Relaxed structures: R-3m MgCN2(01-12) on R3m InGaZnO4(11-20)

6 cells of MgCN2(01-12) on 2 of InGaZnO4(11-20), with [20-2-1] along [1-100]; the film is strained by +4.9% and −4.9% in the plane and +0.5% along its normal. The learned potential PET-MAD placed the film on the substrate, for up to three pairs of terminations. DFT then relaxed up to 6 Å on each side of the interface, with the rest of the substrate held and the rest of the film rigid, and the same atoms of each slab alone.

The interface (42 C, 22 Ga, 22 In, 42 Mg, 84 N, 88 O and 22 Zn atoms), relaxed in r2SCAN+rVV10:
322
Lattice="5.7329 0 0 -1.911 17.1474 0 0 0 50.4" pbc="T T F"
O 3.889 4.18 7.648
O 0.067 12.754 7.648
O 3.836 7.833 7.678
O 0.014 16.407 7.678
O 0.313 2.14 7.758
O 1.783 5.733 7.791
O 2.224 10.713 7.758
O 3.694 14.306 7.791
In 1.935 3.436 7.905
Ga 3.629 6.018 7.919
In 3.846 12.01 7.905
Ga -0.193 14.592 7.919
Zn 0.366 0.28 8.017
Zn 2.277 8.854 8.017
O 2.913 2 9.318
In 4.801 3.05 9.319
O 1.027 8.067 9.286
Zn -0.905 8.566 9.3
O -0.908 10.573 9.318
In 0.979 11.623 9.319
O 2.938 16.641 9.286
Zn 1.006 17.14 9.3
Ga 0.924 6.088 9.4
Ga 2.835 14.662 9.4
O 4.77 6.097 9.463
O 0.949 14.671 9.463
O 0.88 4.138 9.632
O 2.791 12.712 9.632
O -0.022 1.939 11.048
O 3.788 4.095 11.042
O 3.869 8.072 11.012
O 1.889 10.513 11.048
O -0.034 12.669 11.042
O 0.047 16.645 11.012
In 1.912 2.963 11.075
Ga 3.816 6.053 11.079
O 1.916 6.177 11.057
Zn 1.932 8.552 11.068
In 3.823 11.536 11.075
Ga -0.006 14.627 11.079
O 3.827 14.751 11.057
Zn -1.89 17.125 11.068
Zn 2.867 0.006 12.705
O 2.867 1.974 12.705
In 4.777 3.033 12.705
O 0.956 4.107 12.705
Ga 0.956 6.055 12.705
O 4.777 6.074 12.705
O 0.956 8.024 12.705
Zn -0.956 8.58 12.705
O -0.956 10.547 12.705
In 0.956 11.607 12.705
O 2.867 12.68 12.705
O 0.955 14.647 12.705
Ga 2.867 14.629 12.705
O 2.867 16.597 12.705
Zn 0 0.006 14.36
O 0 1.974 14.36
In 1.911 3.033 14.36
O 3.822 4.107 14.36
O 1.911 6.074 14.36
Ga 3.822 6.055 14.36
O 3.822 8.024 14.36
Zn 1.911 8.58 14.36
O 1.911 10.547 14.36
In 3.822 11.607 14.36
O 0 12.68 14.36
Ga 0 14.629 14.36
O 3.822 14.647 14.36
O 0 16.597 14.36
Zn 2.867 0.006 16.015
O 2.867 1.974 16.015
In 4.777 3.033 16.015
O 0.956 4.107 16.015
Ga 0.956 6.055 16.015
O 4.777 6.074 16.015
O 0.956 8.024 16.015
Zn -0.956 8.58 16.015
O -0.956 10.547 16.015
In 0.956 11.607 16.015
O 2.867 12.68 16.015
O 0.955 14.647 16.015
Ga 2.867 14.629 16.015
O 2.867 16.597 16.015
Zn 0 0.006 17.67
O 0 1.974 17.67
In 1.911 3.033 17.67
O 3.822 4.107 17.67
O 1.911 6.074 17.67
Ga 3.822 6.055 17.67
O 3.822 8.024 17.67
Zn 1.911 8.58 17.67
O 1.911 10.547 17.67
In 3.822 11.607 17.67
O 0 12.68 17.67
Ga 0 14.629 17.67
O 3.822 14.647 17.67
O 0 16.597 17.67
Zn 2.867 0.006 19.325
O 2.867 1.974 19.325
In 4.777 3.033 19.325
O 0.956 4.107 19.325
Ga 0.956 6.055 19.325
O 4.777 6.074 19.325
O 0.956 8.024 19.325
Zn -0.956 8.58 19.325
O -0.956 10.547 19.325
In 0.956 11.607 19.325
O 2.867 12.68 19.325
O 0.955 14.647 19.325
Ga 2.867 14.629 19.325
O 2.867 16.597 19.325
Zn 0.095 0.048 20.865
O -0.015 1.974 20.928
In 1.9 3.023 20.926
Ga 0.04 14.626 20.937
O 3.906 14.658 20.873
O 3.788 4.102 20.962
Ga 3.78 6.049 20.993
O 1.859 6.126 21.034
O 3.813 8.066 21.02
Zn 1.877 8.555 20.996
O 1.949 10.561 21.024
In 3.868 11.563 21.006
O 0.021 12.641 21.021
O 0.052 16.605 21.028
O 0.809 4.067 22.447
O 1.147 14.592 22.433
Ga 3.028 14.765 22.532
O 2.903 16.728 22.455
O 2.783 1.926 22.603
In 4.735 2.906 22.642
O 3.049 12.805 22.644
Zn 2.934 0.002 22.695
Ga 0.815 5.984 22.731
O 4.654 6.151 22.678
O 0.874 7.968 22.714
In 1.085 11.745 22.718
Zn 4.674 8.483 22.818
O -0.794 10.551 22.804
Zn 1.991 8.869 23.945
O -1.55 15.094 23.935
In 1.835 3.167 24.083
O 3.763 4.024 24.108
O 2.244 10.686 24.132
Ga 0.231 14.755 24.061
Zn 3.827 17.095 24.146
In 4.006 11.835 24.235
O 0.068 1.91 24.308
Ga 3.489 5.867 24.252
O 1.579 5.559 24.424
O 3.462 7.774 24.415
O 0.178 12.934 24.44
O 0.997 16.335 24.575
N -1.869 16.943 26.197
N 1.903 2.887 26.255
N 3.665 5.724 26.286
N 2.273 14.133 26.342
Mg -0.151 1.96 26.449
N -0.502 8.554 26.421
C 3.126 13.298 26.425
N 4.027 12.422 26.467
Mg 1.789 16.239 26.458
C 2.722 2.054 26.636
Mg 1.563 5.009 26.606
Mg 3.261 7.762 26.607
Mg 0.367 13.201 26.581
C -1.045 16.148 26.636
C 4.473 4.88 26.658
C 0.352 7.767 26.747
N 0.83 11.209 26.651
C 1.762 10.481 26.851
N 3.517 1.222 27.026
N 5.275 4.049 27.024
Mg -1.046 10.428 26.966
N 1.224 6.973 27.101
N 2.715 9.734 27.099
N -0.211 15.36 27.058
N 0.131 1.773 28.708
N 2.245 16.052 28.729
N 1.786 4.672 28.787
N 0.584 13.201 28.8
N 3.375 7.547 28.882
N -0.904 10.434 29.026
C 0.966 1.036 29.214
Mg 3.849 1.025 29.22
Mg -0.232 3.879 29.23
C 2.621 3.906 29.246
Mg 1.36 6.756 29.247
Mg 0.247 15.323 29.225
C 3.092 15.326 29.226
C 4.218 6.769 29.295
Mg 2.853 9.591 29.283
C 1.481 12.5 29.251
C -0.023 9.665 29.384
Mg -1.343 12.511 29.38
N 1.805 0.296 29.718
N 3.457 3.137 29.706
N -0.665 5.984 29.706
N 0.851 8.89 29.745
N 2.382 11.798 29.697
N 3.95 14.599 29.727
N 4.145 0.807 31.381
N 0.004 3.665 31.381
N 1.597 6.523 31.381
N 3.189 9.381 31.381
N -0.951 12.239 31.381
N 0.641 15.097 31.381
Mg 2.178 0.168 31.902
C 5.043 0.173 31.904
C 0.903 3.031 31.904
Mg 3.77 3.026 31.902
Mg -0.37 5.883 31.902
C 2.495 5.889 31.904
Mg 1.222 8.741 31.902
C 4.088 8.747 31.904
C -0.053 11.605 31.904
Mg 2.815 11.599 31.902
Mg -1.326 14.457 31.902
C 1.54 14.463 31.904
N 1.8 2.395 32.426
N 3.392 5.253 32.426
N -0.748 8.111 32.426
N 0.844 10.969 32.426
N 2.437 13.827 32.426
N -1.704 16.684 32.426
N 4.092 2.822 34.004
N -0.048 5.68 34.004
N 1.544 8.538 34.004
N 3.137 11.396 34.004
N -1.004 14.254 34.004
N 0.589 17.112 34.004
Mg 2.125 2.183 34.525
C 4.991 2.188 34.527
C 0.85 5.046 34.527
Mg 3.717 5.04 34.525
Mg -0.423 7.898 34.525
C 2.443 7.904 34.527
Mg 1.169 10.756 34.525
C 4.035 10.762 34.527
C -0.105 13.62 34.527
Mg 2.762 13.614 34.525
Mg -1.379 16.472 34.525
C 1.487 16.478 34.527
N 0.155 1.552 35.049
N 1.747 4.41 35.049
N 3.34 7.268 35.049
N -0.801 10.126 35.049
N 0.792 12.984 35.049
N 2.384 15.841 35.049
N 2.447 1.979 36.626
N 4.04 4.837 36.626
N -0.101 7.695 36.626
N 1.492 10.553 36.626
N 3.084 13.411 36.626
N -1.056 16.269 36.626
Mg 0.48 1.34 37.147
C 3.346 1.345 37.149
Mg 2.072 4.197 37.147
C 4.938 4.203 37.149
C 0.797 7.061 37.149
Mg 3.665 7.055 37.147
Mg -0.476 9.913 37.147
C 2.39 9.919 37.149
Mg 1.117 12.771 37.147
C 3.983 12.777 37.149
C -0.158 15.635 37.149
Mg 2.709 15.629 37.147
N 4.243 0.709 37.671
N 0.102 3.567 37.671
N 1.695 6.425 37.671
N 3.287 9.283 37.671
N -0.853 12.141 37.671
N 0.739 14.998 37.671
N 0.871 1.197 39.306
N 2.463 4.055 39.306
N 4.056 6.913 39.306
N -0.085 9.771 39.306
N 1.508 12.629 39.306
N 3.1 15.487 39.306
C 1.729 0.448 39.745
C 3.322 3.306 39.745
C 4.914 6.164 39.745
C 0.774 9.022 39.745
C 2.366 11.88 39.745
C 3.959 14.738 39.745
Mg 4.594 0.452 39.804
Mg 0.454 3.31 39.804
Mg 2.046 6.167 39.804
Mg 3.639 9.025 39.804
Mg -0.502 11.883 39.804
Mg 1.091 14.741 39.804
N 4.176 2.558 40.187
N 0.036 5.416 40.187
N 1.628 8.274 40.187
N 3.221 11.132 40.187
N -0.92 13.99 40.187
N 0.673 16.848 40.187
N 4.835 0.306 42.034
N 0.694 3.164 42.034
N 2.287 6.022 42.034
N 3.879 8.88 42.034
N -0.261 11.737 42.034
N 1.331 14.595 42.034
Mg 4.394 2.442 42.307
Mg 0.254 5.299 42.307
Mg 1.847 8.157 42.307
Mg 3.439 11.015 42.307
Mg -0.702 13.873 42.307
Mg 0.891 16.731 42.307
C 1.589 2.398 42.419
C 3.181 5.256 42.419
C 4.774 8.114 42.419
C 0.633 10.972 42.419
C 2.226 13.83 42.419
C 3.818 16.688 42.419
N 2.47 1.645 42.762
N 4.063 4.503 42.762
N -0.077 7.361 42.762
N 1.515 10.218 42.762
N 3.108 13.076 42.762
N -1.033 15.934 42.762

The strained slab of R-3m MgCN2(01-12) alone (42 C, 42 Mg and 84 N atoms), relaxed in r2SCAN+rVV10:
168
Lattice="5.7329 0 0 -1.911 17.1474 0 0 0 30.24" pbc="T T F"
N 1.806 2.724 6.871
N 3.399 5.582 6.871
N -0.742 8.44 6.871
N 0.851 11.298 6.871
N 2.444 14.156 6.871
N -1.697 17.014 6.871
C 2.685 1.965 7.222
C 4.278 4.823 7.222
C 0.137 7.681 7.222
C 1.73 10.539 7.222
C 3.322 13.396 7.222
C -0.818 16.254 7.222
Mg -0.117 1.924 7.35
Mg 1.475 4.782 7.35
Mg 3.068 7.639 7.35
Mg -1.073 10.497 7.349
Mg 0.52 13.355 7.35
Mg 2.112 16.213 7.35
N 3.578 1.192 7.601
N 5.17 4.05 7.601
N 1.03 6.908 7.601
N 2.622 9.766 7.601
N 4.215 12.624 7.601
N 0.074 15.482 7.601
N 0.099 1.81 9.455
N 1.692 4.667 9.455
N 3.284 7.525 9.455
N -0.856 10.383 9.455
N 0.737 13.241 9.455
N 2.329 16.099 9.455
Mg 3.819 1.053 9.842
Mg -0.322 3.911 9.842
Mg 1.271 6.769 9.842
Mg 2.863 9.627 9.842
Mg -1.277 12.485 9.842
Mg 0.315 15.342 9.842
C 0.954 1.054 9.893
C 2.547 3.912 9.893
C 4.139 6.77 9.893
C -0.001 9.628 9.893
C 1.591 12.486 9.893
C 3.184 15.344 9.893
N 1.81 0.297 10.329
N 3.403 3.155 10.329
N 4.995 6.013 10.329
N 0.855 8.871 10.329
N 2.448 11.729 10.329
N 4.04 14.587 10.329
N 4.16 0.801 11.975
N 0.019 3.659 11.975
N 1.612 6.517 11.975
N 3.204 9.375 11.975
N -0.936 12.233 11.975
N 0.656 15.091 11.975
Mg 2.192 0.162 12.496
C 5.058 0.167 12.498
C 0.918 3.025 12.498
Mg 3.785 3.02 12.496
Mg -0.356 5.878 12.496
C 2.51 5.883 12.498
Mg 1.237 8.735 12.496
C 4.103 8.741 12.498
C -0.038 11.599 12.498
Mg 2.829 11.593 12.496
Mg -1.311 14.451 12.496
C 1.555 14.457 12.498
N 1.815 2.389 13.02
N 3.407 5.247 13.02
N -0.733 8.105 13.02
N 0.859 10.963 13.02
N 2.452 13.821 13.02
N -1.689 16.678 13.02
N 4.107 2.816 14.597
N -0.034 5.674 14.597
N 1.559 8.532 14.597
N 3.151 11.39 14.597
N -0.989 14.248 14.597
N 0.604 17.106 14.597
Mg 2.14 2.177 15.118
C 5.005 2.182 15.12
C 0.865 5.04 15.12
Mg 3.732 5.035 15.118
Mg -0.408 7.892 15.118
C 2.457 7.898 15.12
Mg 1.184 10.75 15.118
C 4.05 10.756 15.12
C -0.091 13.614 15.12
Mg 2.777 13.608 15.118
Mg -1.364 16.466 15.118
C 1.502 16.472 15.12
N 0.17 1.546 15.642
N 1.762 4.404 15.642
N 3.355 7.262 15.642
N -0.786 10.12 15.642
N 0.807 12.978 15.642
N 2.399 15.835 15.642
N 2.462 1.973 17.219
N 4.054 4.831 17.219
N -0.086 7.689 17.219
N 1.506 10.547 17.219
N 3.099 13.405 17.219
N -1.042 16.263 17.219
Mg 0.495 1.334 17.741
C 3.36 1.339 17.743
Mg 2.087 4.191 17.741
C 4.953 4.197 17.743
Mg 3.68 7.049 17.741
C 0.812 7.055 17.743
Mg -0.461 9.907 17.741
C 2.405 9.913 17.743
Mg 1.132 12.765 17.741
C 3.997 12.771 17.743
C -0.143 15.629 17.743
Mg 2.724 15.623 17.741
N 4.257 0.703 18.265
N 0.117 3.561 18.265
N 1.709 6.419 18.265
N 3.302 9.277 18.265
N -0.839 12.135 18.265
N 0.754 14.992 18.265
N 0.886 1.191 19.899
N 2.478 4.049 19.899
N 4.071 6.907 19.899
N -0.07 9.765 19.899
N 1.523 12.623 19.899
N 3.115 15.481 19.899
C 1.744 0.442 20.339
C 3.337 3.3 20.339
C 4.929 6.158 20.339
C 0.789 9.016 20.339
C 2.381 11.874 20.339
C 3.974 14.732 20.339
Mg 4.609 0.446 20.397
Mg 0.469 3.304 20.397
Mg 2.061 6.162 20.397
Mg 3.654 9.019 20.397
Mg -0.487 11.877 20.397
Mg 1.106 14.735 20.397
N 4.191 2.552 20.781
N 0.05 5.41 20.781
N 1.643 8.268 20.781
N 3.235 11.126 20.781
N -0.905 13.984 20.781
N 0.687 16.842 20.781
N 4.85 0.3 22.628
N 0.709 3.158 22.628
N 2.302 6.016 22.628
N 3.894 8.874 22.628
N -0.246 11.732 22.628
N 1.346 14.589 22.628
Mg 4.409 2.436 22.9
Mg 0.269 5.293 22.9
Mg 1.861 8.151 22.9
Mg 3.454 11.009 22.9
Mg -0.687 13.867 22.9
Mg 0.906 16.725 22.9
C 1.604 2.392 23.012
C 3.196 5.25 23.012
C 4.789 8.108 23.012
C 0.648 10.966 23.012
C 2.241 13.824 23.012
C 3.833 16.682 23.012
N 2.485 1.639 23.356
N 4.078 4.497 23.356
N -0.063 7.354 23.356
N 1.53 10.212 23.356
N 3.122 13.07 23.356
N -1.018 15.928 23.356
